Relaxed structures: Au on Ga2AsSb(001)

The contact is strained to fit the semiconductor's face, in one or more orientations, and the learned potential PET-MAD chose the terminations. DFT then relaxed each cell, with the semiconductor's middle held.

A periodic cell with two interfaces (As16Au54Ga37Sb16), relaxed in r2SCAN:
123
Lattice="8.3514 0 0 0 8.3514 0 -2.0824 -2.1591 39.1673" pbc="T T T"
Ga 2.088 2.088 0
Ga 6.264 2.088 0
Ga 2.088 6.264 0
Ga 6.264 6.264 0
Sb 0 2.088 1.579
Sb 4.176 2.088 1.579
Sb 0 6.264 1.579
Sb 4.176 6.264 1.579
Ga 0 0 3.158
Ga 4.176 0 3.158
Ga 0 4.176 3.158
Ga 4.176 4.176 3.158
As 2.088 0 4.531
As 6.264 0 4.531
As 2.088 4.176 4.531
As 6.264 4.176 4.531
Ga 2.087 2.086 5.918
Ga 6.263 2.087 5.917
Ga 2.087 6.264 5.917
Ga 6.263 6.264 5.916
Sb -0.001 2.082 7.503
Sb 4.176 2.082 7.503
Sb -0.001 6.263 7.501
Sb 4.176 6.263 7.5
Ga 0.001 -0.005 9.098
Ga 4.177 -0.005 9.098
Ga 0.003 4.173 9.085
Ga 4.174 4.173 9.085
As 2.089 -0.007 10.469
As 6.264 -0.009 10.479
As 2.088 4.175 10.46
As 6.264 4.171 10.454
Ga 2.088 2.09 11.928
Ga 6.263 2.094 11.93
Ga 6.263 6.24 11.937
Ga 2.087 6.255 11.935
Au 0 2.09 13.459
Au 4.176 2.09 13.459
Au 0.003 6.249 13.472
Au 4.172 6.249 13.472
Au 2.086 -0.005 13.742
Au 6.262 -0.014 13.735
Au 2.087 4.166 13.771
Au 6.263 4.174 13.772
Au -0.003 0.002 15.724
Au 4.178 0.002 15.724
Au 2.088 2.082 15.705
Au 6.264 2.078 15.695
Au -0.001 4.171 15.741
Au 4.176 4.171 15.74
Au 2.088 6.262 15.706
Au 6.263 6.263 15.709
Au 2.088 0.003 17.706
Au 6.264 -0.01 17.725
Au -0.001 2.097 17.748
Au 4.178 2.097 17.748
Au 2.089 4.181 17.742
Au -0.004 6.256 17.739
Au 4.181 6.256 17.739
Au 6.264 4.176 17.753
Au 0.01 -0.007 19.73
Au 4.168 -0.007 19.73
Au 2.09 2.091 19.739
Au 6.265 2.085 19.739
Au 2.089 6.27 19.718
Au 6.265 6.266 19.747
Au 0.013 4.179 19.777
Au 4.166 4.179 19.778
Au 6.266 -0.019 21.734
Au 2.09 0.01 21.765
Au 0 2.034 21.771
Au 4.18 2.034 21.771
Au 2.091 4.208 21.794
Au 6.267 4.195 21.75
Au -0.005 6.294 21.838
Au 4.185 6.294 21.838
Ga 2.09 6.419 23.495
Au 6.266 1.913 23.744
Au 0.027 4.106 23.746
Au 4.155 4.105 23.744
Au 2.091 2.024 23.835
Au 6.268 6.385 23.87
Au 0.084 -0.072 24.03
Au 4.099 -0.072 24.03
Ga -0.238 2.132 25.542
Ga 4.419 2.133 25.542
Au 2.091 5.034 25.602
Au 6.266 4.159 25.688
Ga -0.225 6.241 25.789
Ga 4.406 6.243 25.786
Au 2.092 2.114 26.671
Au 0.086 0.07 27.046
Au 4.097 0.071 27.047
Au 0.073 4.118 27.398
Au 4.109 4.125 27.399
Sb 6.267 -0.096 28.64
Sb 2.092 -0.061 28.856
Sb 6.267 4.086 28.936
Sb 2.091 4.107 29.072
Ga 6.269 1.897 30.404
Ga 6.269 6.266 30.403
Ga 2.093 6.272 30.544
Ga 2.093 1.935 30.556
As -0.026 1.997 31.866
As 4.212 1.997 31.866
As -0.025 6.221 31.861
As 4.211 6.22 31.861
Ga -0.005 4.105 33.237
Ga 4.192 4.105 33.237
Ga -0.003 -0.065 33.263
Ga 4.189 -0.066 33.263
Sb 2.093 -0.071 34.841
Sb 6.269 -0.071 34.841
Sb 2.093 4.104 34.841
Sb 6.269 4.104 34.841
Ga 2.093 2.017 36.42
Ga 6.269 2.017 36.42
Ga 2.093 6.192 36.42
Ga 6.269 6.192 36.42
As 0.005 2.017 37.793
As 4.181 2.017 37.793
As 0.005 6.192 37.793
As 4.181 6.192 37.793

A periodic cell with two interfaces (As20Au68Ga47Sb20), relaxed in r2SCAN:
155
Lattice="4.1757 4.1757 0 -12.5272 8.3514 0 -5.4069 2.4179 39.529" pbc="T T T"
Ga -2.088 2.088 0
Ga 2.088 2.088 0
Ga -6.264 6.264 0
Ga -2.088 6.264 0
Ga -6.264 10.439 0
Sb 0 2.088 1.579
Sb -8.351 6.264 1.579
Sb -4.176 6.264 1.579
Sb 0 6.264 1.579
Sb -8.351 10.439 1.579
Ga -4.176 4.176 3.158
Ga 0 4.176 3.158
Ga -12.527 8.351 3.158
Ga -8.351 8.351 3.158
Ga -4.176 8.351 3.158
As -6.264 4.176 4.531
As -2.088 4.176 4.531
As 2.088 4.176 4.531
As -10.439 8.351 4.531
As -6.264 8.351 4.531
Ga -2.121 2.096 5.915
Ga -6.22 6.258 5.923
Ga -2.087 6.267 5.943
Ga -10.458 10.437 5.893
Ga -6.241 10.435 5.9
Sb -8.351 10.422 7.435
Sb -0.023 2.134 7.464
Sb -8.317 6.221 7.478
Sb -0.007 6.297 7.549
Sb -4.158 6.251 7.566
Ga -8.308 8.328 9.004
Ga -12.596 8.356 8.954
Ga -0.006 4.189 9.111
Ga -4.094 8.363 9.139
Ga -4.16 4.182 9.216
As -10.467 8.351 10.255
As -6.245 8.427 10.432
As -10.421 12.486 10.4
As -2.037 4.113 10.553
As -6.25 4.206 10.595
Ga -10.342 10.37 11.656
Ga -6.623 10.534 11.685
Au -6.392 6.386 11.939
Au -1.862 1.929 11.973
Au -1.94 6.246 12.012
Ga -1.925 3.999 13.409
Au -8.479 10.442 13.408
Ga -4.208 6.168 13.473
Au -10.267 8.103 13.56
Au -3.075 8.498 13.623
Au -6.017 8.697 13.621
Au -11.898 10.54 13.66
Au -4.445 3.635 13.779
Au 0.343 5.075 13.783
Ga -8.067 6.886 13.883
Ga -9.539 12.782 13.877
Au -8.526 5.435 16.045
Au -3.611 6.829 15.989
Au -7.102 10.317 15.988
Au -9.876 11.039 16.002
Au -2.847 4.061 16.109
Au -5.686 4.756 16.142
Au -6.422 7.492 16.11
Au -9.167 8.289 16.14
Au -11.955 8.905 16.071
Au -2.2 1.285 16.198
Au -0.112 3.357 16.19
Au -0.839 6.154 16.169
Au -4.074 5.251 18.504
Au -6.884 5.933 18.503
Au -9.675 6.616 18.472
Au -2.025 7.314 18.526
Au -4.79 8.015 18.487
Au -7.553 8.739 18.518
Au -10.343 9.426 18.529
Au -8.261 11.501 18.512
Au -3.388 2.445 18.571
Au -1.294 4.534 18.575
Au -13.114 10.093 18.584
Au -11.031 12.183 18.617
Au -4.603 3.621 20.907
Au -7.373 4.292 20.922
Au -5.239 6.409 20.946
Au -8.014 7.143 20.855
Au -10.81 7.813 20.926
Au -8.714 9.94 20.92
Au -1.803 2.926 20.954
Au 0.284 5.014 21.011
Au -2.489 5.736 20.97
Au -13.602 8.521 21.018
Au -5.937 9.196 20.958
Au -11.52 10.574 20.994
Ga -5.709 4.781 23.126
Au -8.358 5.66 23.246
Au -3.113 4.164 23.279
Au -9.086 8.345 23.261
Au -6.147 7.526 23.423
Au -14.895 9.668 23.431
Au -7.054 10.408 23.381
Au -9.926 11.045 23.408
Au -12.777 11.697 23.384
Au -0.986 6.175 23.477
Au -11.994 8.957 23.485
Au -3.387 7.542 24.454
Ga -2.815 5.313 25.521
Ga -7.786 6.942 25.579
Ga -11.451 10.637 25.605
Ga -3.458 1.837 25.744
Au -13.7 8.446 25.828
Au -5.435 9.174 25.754
Au -5.34 6.066 25.919
Ga -7.472 10.903 25.891
Au -9.631 8.786 25.965
Au -13.812 11.616 26.049
Au -5.52 3.17 26.315
Au -7.408 5.055 27.528
Au -7.434 8.821 27.649
Au -11.672 12.498 27.632
Au -3.363 4.065 27.745
Au -11.727 8.76 27.732
Sb -5.279 8.728 29.191
Sb -5.46 4.497 29.297
Sb -13.818 8.679 29.347
Sb -9.556 8.715 29.283
Sb -13.763 12.823 29.287
Ga -9.56 6.598 30.834
Ga -5.352 6.638 30.822
Ga -1.272 6.571 30.877
Ga -13.775 10.783 30.906
Ga -9.565 10.772 30.9
As -7.463 6.613 32.202
As -15.874 10.766 32.25
As -7.464 10.763 32.239
As -3.326 6.587 32.265
As -11.672 10.752 32.255
Ga -7.488 4.53 33.61
Ga -3.326 4.495 33.63
Ga -11.667 8.669 33.624
Ga -7.489 8.68 33.614
Ga -11.674 12.847 33.621
Sb -5.407 4.506 35.203
Sb -13.758 8.682 35.203
Sb -9.583 8.682 35.203
Sb -5.407 8.682 35.203
Sb -13.758 12.857 35.203
Ga -9.583 6.594 36.781
Ga -5.407 6.594 36.781
Ga -1.231 6.594 36.781
Ga -13.758 10.769 36.781
Ga -9.583 10.769 36.781
As -7.495 6.594 38.155
As -3.319 6.594 38.155
As -15.846 10.769 38.155
As -11.67 10.769 38.155
As -7.495 10.769 38.155

A periodic cell with two interfaces (As16Au51Ga38Sb16), relaxed in r2SCAN:
121
Lattice="4.1757 4.1757 0 -8.3514 8.3514 0 0.5297 -2.278 38.9754" pbc="T T T"
Ga -2.088 2.088 0
Ga 2.088 2.088 0
Ga -6.264 6.264 0
Ga -2.088 6.264 0
Sb 0 2.088 1.579
Sb -4.176 6.264 1.579
Sb 0 6.264 1.579
Sb -4.176 10.439 1.579
Ga 0 0 3.158
Ga -4.176 4.176 3.158
Ga 0 4.176 3.158
Ga -4.176 8.351 3.158
As -2.088 4.176 4.531
As 2.088 4.176 4.531
As -6.264 8.351 4.531
As -2.088 8.351 4.531
Ga -2.094 2.091 5.915
Ga 2.07 2.083 5.92
Ga -6.29 6.267 5.898
Ga -2.064 6.259 5.919
Sb -4.188 6.261 7.442
Sb -0.022 2.07 7.514
Sb 0.019 6.231 7.535
Sb -4.195 10.47 7.492
Ga -4.161 4.2 9.041
Ga -4.219 8.345 9.004
Ga -0.077 0.002 9.135
Ga 0.087 4.124 9.132
As -2.066 4.264 10.411
As -6.281 8.352 10.406
As -2.13 8.383 10.361
As 2.081 4.107 10.635
Ga -2.19 6.33 11.743
Au -2.302 2.178 11.797
Ga -6.384 6.257 11.777
Ga 2.377 1.981 11.966
Ga -3.937 3.72 13.025
Au -4.27 6.201 13.178
Au -4.023 10.4 13.524
Au -6.203 8.276 13.734
Ga -0.881 2.797 13.925
Au 0.596 4.918 13.876
Au -1.646 6.58 14.204
Au 1.657 2.483 14.637
Au -0.447 0.405 14.97
Au -3.818 8.076 15.307
Au -3.088 3.153 15.364
Au -5.971 5.918 15.351
Au -3.387 5.611 16.626
Au -4.347 10.572 16.597
Au -0.624 2.786 16.667
Au 1.431 4.764 16.652
Au -6.369 8.488 16.658
Au -1.365 7.699 16.763
Au -0.995 5.237 18.1
Au -0.354 0.373 18.231
Au 1.731 2.445 18.245
Au -3.072 3.141 18.229
Au -5.987 6.038 18.206
Au -3.906 8.098 18.204
Au -3.528 5.658 19.639
Au 1.415 4.871 19.71
Au -1.441 7.778 19.661
Au -0.655 2.793 19.786
Au -6.285 8.402 19.773
Au -4.202 10.48 19.762
Au -1.071 5.303 21.032
Au -3.121 3.214 21.136
Au -0.322 0.353 21.294
Au 1.729 2.456 21.347
Au -5.981 5.984 21.283
Au -3.859 8.05 21.28
Au 1.421 4.955 22.617
Au -1.393 7.686 22.707
Au -3.591 5.562 22.761
Au -6.249 8.362 22.863
Au -4.225 10.54 22.915
Au -0.319 2.28 23.373
Ga -1.139 4.758 23.495
Ga -3.542 8.083 24.061
Au -3.1 3.061 24.259
Ga 2.188 2.27 24.67
Au -5.473 6.595 24.909
Au 0.674 0.223 25.249
Au 0.704 4.337 25.307
Au -1.461 6.504 25.39
Ga -1.361 1.851 25.788
Ga -3.628 5.112 25.76
Au -3.892 9.928 25.793
Au 2.803 3.747 27.072
Au -1.589 4.111 27.065
Au -5.826 4.664 27.085
Au -5.724 8.363 27.22
Sb 0.599 3.924 28.616
Sb -3.751 4.001 28.684
Sb -3.614 8.181 28.781
Sb 0.578 -0.256 28.856
Ga 0.504 6.019 30.223
Ga 0.525 1.911 30.311
Ga -3.646 6.036 30.322
Ga -3.638 10.187 30.429
As -1.588 1.921 31.65
As 2.596 1.92 31.724
As -5.71 6.076 31.736
As -1.546 6.061 31.669
Ga -1.561 3.985 33.06
Ga 2.612 4.018 33.064
Ga -1.549 8.145 33.07
Ga -5.735 8.174 33.084
Sb 0.53 -0.19 34.649
Sb -3.646 3.986 34.649
Sb 0.53 3.986 34.649
Sb -3.646 8.161 34.649
Ga 0.53 1.898 36.228
Ga -3.646 6.073 36.228
Ga 0.53 6.073 36.228
Ga -3.646 10.249 36.228
As -1.558 1.898 37.601
As 2.618 1.898 37.601
As -5.734 6.073 37.601
As -1.558 6.073 37.601

A periodic cell with two interfaces (As16Au48Ga39Sb16), relaxed in r2SCAN:
119
Lattice="8.3514 0 0 0 8.3514 0 -3.5558 -1.7491 38.1653" pbc="T T T"
Ga 2.088 2.088 0
Ga 6.264 2.088 0
Ga 2.088 6.264 0
Ga 6.264 6.264 0
Sb 0 2.088 1.579
Sb 4.176 2.088 1.579
Sb 0 6.264 1.579
Sb 4.176 6.264 1.579
Ga 0 0 3.158
Ga 4.176 0 3.158
Ga 0 4.176 3.158
Ga 4.176 4.176 3.158
As 2.088 0 4.531
As 6.264 0 4.531
As 2.088 4.176 4.531
As 6.264 4.176 4.531
Ga 2.084 2.079 5.917
Ga 6.259 2.078 5.917
Ga 2.083 6.272 5.917
Ga 6.259 6.273 5.917
Sb -0.005 2.05 7.502
Sb 4.171 2.049 7.503
Sb -0.006 6.295 7.505
Sb 4.17 6.296 7.502
Ga -0.008 4.171 9.021
Ga 4.17 4.173 9.018
Ga -0.007 -0.003 9.162
Ga 4.165 -0.005 9.162
As 2.081 4.173 10.367
As 6.253 4.168 10.376
As 2.077 -0.001 10.557
As 6.255 -0.006 10.553
Ga 2.08 2.179 11.877
Ga 6.26 2.163 11.878
Ga 2.093 6.17 11.87
Ga 6.258 6.172 11.875
Au -0.006 2.573 13.261
Au 4.171 2.554 13.265
Au 0.001 5.776 13.259
Au 4.175 5.784 13.26
Ga 0.009 -0.001 13.815
Ga 4.185 -0.005 13.829
Au 2.098 4.163 14.688
Au 6.263 4.166 14.69
Au 6.268 1.38 14.949
Au 2.076 1.376 14.955
Au 2.085 6.949 14.957
Au 6.265 6.947 14.956
Au 0.003 2.803 16.41
Au 4.165 2.801 16.408
Au 0 5.516 16.408
Au 4.164 5.514 16.397
Au -0.019 -0.014 16.555
Au 4.151 -0.011 16.551
Au 6.244 1.385 17.936
Au 2.087 4.157 17.888
Au 6.257 4.158 17.88
Au 6.24 6.935 17.932
Au 2.084 1.38 17.974
Au 2.078 6.938 17.955
Au 0.032 2.764 19.4
Au 4.181 2.761 19.413
Au 0.025 5.547 19.377
Au 4.172 5.545 19.39
Au 0.025 -0.011 19.481
Au 4.165 -0.03 19.506
Au 6.261 1.359 20.927
Au 6.262 4.154 20.858
Au 6.243 6.928 20.924
Au 2.208 1.367 21.04
Au 2.2 4.15 20.954
Au 2.119 6.924 21.012
Au -0.071 -0.064 22.324
Au 0.077 2.73 22.27
Au -0.03 5.524 22.296
Au 4.184 -0.032 22.508
Au 4.173 5.54 22.497
Au 4.376 2.792 22.559
Ga -2.078 4.41 23.64
Au 1.748 4.226 23.99
Au 1.641 1.028 24.127
Ga 5.369 1.288 24.416
Au 5.739 7.021 24.508
Au 2.919 6.772 24.711
Au 0.156 6.902 24.819
Au -0.751 2.396 24.927
Au 3.46 2.622 25.438
Au -1.433 4.994 26.071
Ga -1.29 0.198 26.264
Ga 2.774 0.309 26.398
Ga 2.566 4.9 26.384
Sb 4.852 4.476 27.699
Sb 4.934 0.262 27.909
Sb 0.48 4.589 27.891
Sb 0.69 0.357 27.993
Ga 4.831 2.443 29.417
Ga 0.606 2.503 29.496
Ga 4.802 6.494 29.459
Ga 0.609 6.592 29.557
As 2.731 2.447 30.831
As -1.475 2.443 30.877
As -1.487 6.594 30.899
As 2.726 6.592 30.875
Ga 2.716 0.352 32.235
Ga -1.476 0.346 32.252
Ga -1.469 4.515 32.266
Ga 2.715 4.511 32.251
Sb 0.62 0.339 33.839
Sb 4.796 0.339 33.839
Sb 0.62 4.515 33.839
Sb 4.796 4.515 33.839
Ga 0.62 2.427 35.418
Ga 4.796 2.427 35.418
Ga 0.62 6.602 35.418
Ga 4.796 6.602 35.418
As -1.468 2.427 36.791
As 2.708 2.427 36.791
As -1.468 6.602 36.791
As 2.708 6.602 36.791
